Relaxed structures: R-3 YI3(0001) on I-42m Cu2WS4(001)

3 cells of YI3(0001) on 5 of Cu2WS4(001), with [1-210] along [110]; the film is strained by +1.7% and −2.2% in the plane and +0.5% along its normal. The learned potential PET-MAD placed the film on the substrate, for up to three pairs of terminations. DFT then relaxed up to 6 Å on each side of the interface, with the rest of the substrate held and the rest of the film rigid, and the same atoms of each slab alone.

The interface (40 Cu, 54 I, 80 S, 20 W and 18 Y atoms), relaxed in r2SCAN+rVV10:
212
Lattice="5.3975 5.3975 0 -16.1924 10.7949 0 0 0 51.84" pbc="T T F"
S 1.407 1.408 6.641
S -1.409 3.987 6.641
S 3.988 3.987 6.641
S -9.388 6.806 6.641
S -3.991 6.806 6.641
S 1.407 6.806 6.641
S -12.204 9.384 6.641
S -6.807 9.384 6.641
S -1.409 9.384 6.641
S -9.388 12.203 6.641
W -2.7 2.698 7.928
Cu 0 2.694 7.944
W 2.698 2.698 7.928
Cu -2.701 5.398 7.94
Cu 2.697 5.398 7.94
Cu -10.795 8.092 7.944
W -8.097 8.096 7.928
Cu -5.397 8.092 7.944
W -2.7 8.096 7.928
Cu 0 8.092 7.944
Cu -13.496 10.795 7.94
Cu -8.098 10.795 7.94
Cu -2.701 10.795 7.94
Cu -10.795 13.489 7.944
W -8.097 13.493 7.928
S -1.416 1.41 9.227
S -3.988 3.984 9.227
S 1.409 3.984 9.227
S -6.813 6.808 9.227
S -1.416 6.808 9.227
S -9.386 9.381 9.227
S -3.988 9.381 9.227
S -12.211 12.205 9.227
S -6.813 12.205 9.227
S -9.386 14.779 9.227
S 1.288 1.288 11.759
S -1.288 4.109 11.759
S 4.109 4.109 11.759
S -9.507 6.686 11.759
S -4.11 6.686 11.759
S 1.288 6.686 11.759
S -12.083 9.507 11.759
S -6.686 9.507 11.759
S -1.288 9.507 11.759
S -9.507 12.083 11.759
W 0 0 13.047
Cu 0 2.699 13.047
Cu -8.096 5.397 13.047
W -5.397 5.397 13.047
Cu -2.699 5.397 13.047
W 0 5.397 13.047
Cu 2.699 5.397 13.047
Cu -10.795 8.096 13.047
Cu -5.397 8.096 13.047
Cu 0 8.096 13.047
Cu -13.494 10.795 13.047
W -10.795 10.795 13.047
Cu -8.096 10.795 13.047
W -5.397 10.795 13.047
Cu -10.795 13.494 13.047
S -1.288 1.288 14.336
S -4.11 4.109 14.336
S 1.288 4.109 14.336
S -6.686 6.686 14.336
S -1.288 6.685 14.336
S -9.507 9.507 14.336
S -4.11 9.507 14.336
S -12.083 12.083 14.336
S -6.686 12.083 14.336
S -9.507 14.904 14.336
S 1.411 1.411 16.811
S -1.411 3.987 16.811
S 3.987 3.987 16.811
S -9.384 6.808 16.811
S -3.987 6.808 16.811
S 1.411 6.808 16.811
S -12.206 9.384 16.811
S -6.808 9.384 16.811
S -1.411 9.384 16.811
S -9.384 12.206 16.811
W -2.699 2.699 18.1
Cu 0 2.699 18.1
W 2.699 2.699 18.1
Cu -8.096 5.397 18.1
Cu -2.699 5.397 18.1
Cu 2.699 5.397 18.1
Cu -10.795 8.096 18.1
W -8.096 8.096 18.1
Cu -5.397 8.096 18.1
W -2.699 8.096 18.1
Cu 0 8.096 18.1
Cu -13.494 10.795 18.1
Cu -8.096 10.795 18.1
Cu -10.795 13.494 18.1
W -8.096 13.494 18.1
S -1.411 1.411 19.388
S -3.987 3.987 19.388
S 1.411 3.987 19.388
S -6.808 6.808 19.388
S -1.411 6.808 19.388
S -9.384 9.384 19.388
S -3.987 9.384 19.388
S -12.206 12.206 19.388
S -6.808 12.206 19.388
S -9.384 14.782 19.388
S 1.29 1.296 21.928
S -1.289 4.107 21.931
S -9.511 6.688 21.898
S -4.101 6.685 21.923
S 1.286 6.677 21.903
S -12.09 9.514 21.912
S -6.68 9.504 21.908
S -1.278 9.515 21.9
S -9.503 12.08 21.905
S -12.072 14.903 21.905
Cu -0.001 2.7 23.224
Cu -8.092 5.405 23.18
W -5.396 5.398 23.208
Cu -2.696 5.399 23.222
W 0.003 5.4 23.212
Cu 2.7 5.389 23.186
Cu -10.8 8.096 23.189
Cu -5.394 8.097 23.204
Cu 0.004 8.098 23.185
W -16.191 10.793 23.209
Cu -13.491 10.801 23.216
W -10.791 10.795 23.2
Cu -8.092 10.791 23.193
W -5.393 10.796 23.197
Cu -10.784 13.494 23.195
S -1.302 1.276 24.494
S -4.116 4.1 24.498
S 1.298 4.116 24.503
S -6.693 6.688 24.49
S -1.28 6.703 24.493
S -9.503 9.497 24.478
S -4.092 9.513 24.478
S -12.067 12.09 24.497
S -6.686 12.08 24.489
S -9.504 14.901 24.498
I -9.913 7.337 27.647
I -1.695 9.625 27.636
I 0.124 2.471 27.743
I -2.813 5.531 27.743
I 1.388 6.797 27.667
I -5.825 8.613 27.686
I -13.023 10.317 27.745
I -8.927 11.492 27.685
I -11.821 14.534 27.705
Y -1.019 7.29 29.436
Y -8.221 9.12 29.436
Y -4.038 10.343 29.424
Y -2.267 3.123 29.471
Y -15.443 10.869 29.464
Y -11.288 12.124 29.458
I -4.679 3.641 31.201
I -0.515 4.899 31.206
I 3.793 6.159 31.232
I -7.69 6.709 31.172
I -3.371 7.994 31.202
I -10.572 9.766 31.214
I -6.449 10.87 31.167
I -13.685 12.615 31.217
I -9.545 13.874 31.222
I 0.123 2.544 34.643
I -2.956 5.404 34.632
I 1.376 6.67 34.645
I -10.153 7.203 34.632
I -5.821 8.469 34.645
I -1.676 9.74 34.643
I -13.018 10.268 34.645
I -8.873 11.539 34.643
I -11.952 14.399 34.632
Y -2.278 3.049 36.393
Y 1.892 4.28 36.41
Y -5.305 6.079 36.41
Y -4.077 10.245 36.393
Y -11.274 12.045 36.393
Y -7.104 13.276 36.41
I -4.628 3.721 38.169
I -0.511 4.789 38.155
I 3.641 6.054 38.153
I -7.707 6.588 38.155
I -3.556 7.853 38.153
I -10.752 9.652 38.153
I -6.427 10.918 38.169
I -13.624 12.717 38.169
I -9.506 13.785 38.155
I 0.148 2.454 41.63
I -2.9 5.501 41.637
I 1.204 6.557 41.606
I -10.097 7.3 41.637
I -5.993 8.356 41.606
I -1.651 9.651 41.63
I -13.19 10.155 41.606
I -8.848 11.45 41.63
I -11.896 14.497 41.637
Y 1.889 4.212 43.381
Y -5.307 6.011 43.381
Y -1.144 7.247 43.379
Y -8.341 9.046 43.379
Y -15.537 10.845 43.379
Y -7.107 13.208 43.381
I -4.788 3.607 45.123
I 3.652 5.964 45.124
I -3.544 7.763 45.124
I -10.741 9.562 45.124
I -6.587 10.803 45.123
I -13.784 12.602 45.123
I -0.449 4.904 45.163
I -7.646 6.703 45.163
I -9.445 13.9 45.163

The strained slab of R-3 YI3(0001) alone (54 I and 18 Y atoms), relaxed in r2SCAN+rVV10:
72
Lattice="5.3975 5.3975 0 -16.1924 10.7949 0 0 0 30.72" pbc="T T F"
I 0.074 2.447 6.607
I -2.785 5.534 6.635
I 1.37 6.783 6.631
I -9.98 7.334 6.632
I -5.829 8.583 6.627
I -1.727 9.636 6.604
I -13.021 10.385 6.628
I -8.921 11.439 6.603
I -11.775 14.529 6.633
Y -2.271 3.128 8.384
Y -1.036 7.29 8.375
Y -8.233 9.09 8.379
Y -4.069 10.325 8.377
Y -15.426 10.892 8.376
Y -11.263 12.127 8.382
I -4.678 3.648 10.125
I -0.523 4.894 10.13
I -7.718 6.691 10.128
I -3.383 7.977 10.149
I -6.475 10.841 10.126
I -13.671 12.643 10.125
I -9.515 13.89 10.13
I 3.814 6.177 10.151
I -10.58 9.778 10.152
I 0.126 2.553 13.597
I -2.953 5.413 13.586
I 1.379 6.68 13.599
I -10.15 7.213 13.586
I -5.818 8.479 13.599
I -1.673 9.75 13.597
I -13.014 10.278 13.599
I -8.87 11.549 13.597
I -11.949 14.409 13.586
Y -2.275 3.059 15.347
Y -4.074 10.255 15.347
Y -11.271 12.055 15.347
Y 1.895 4.29 15.363
Y -5.302 6.089 15.363
Y -7.101 13.286 15.363
I -4.625 3.731 17.123
I -0.507 4.799 17.109
I 3.644 6.064 17.106
I -7.704 6.598 17.109
I -3.553 7.863 17.106
I -10.749 9.662 17.106
I -6.424 10.928 17.123
I -13.621 12.727 17.123
I -9.503 13.795 17.109
I 0.151 2.464 20.584
I -2.897 5.511 20.591
I 1.207 6.567 20.56
I -10.094 7.31 20.591
I -5.99 8.366 20.56
I -1.648 9.661 20.584
I -13.186 10.165 20.56
I -8.845 11.46 20.584
I -11.893 14.507 20.591
Y 1.892 4.222 22.335
Y -5.304 6.021 22.335
Y -1.141 7.257 22.333
Y -8.338 9.056 22.333
Y -15.534 10.855 22.333
Y -7.103 13.218 22.335
I -4.785 3.616 24.077
I -0.446 4.914 24.117
I 3.655 5.974 24.078
I -7.643 6.713 24.117
I -3.541 7.773 24.078
I -10.738 9.572 24.078
I -6.584 10.813 24.077
I -13.78 12.612 24.077
I -9.442 13.91 24.117
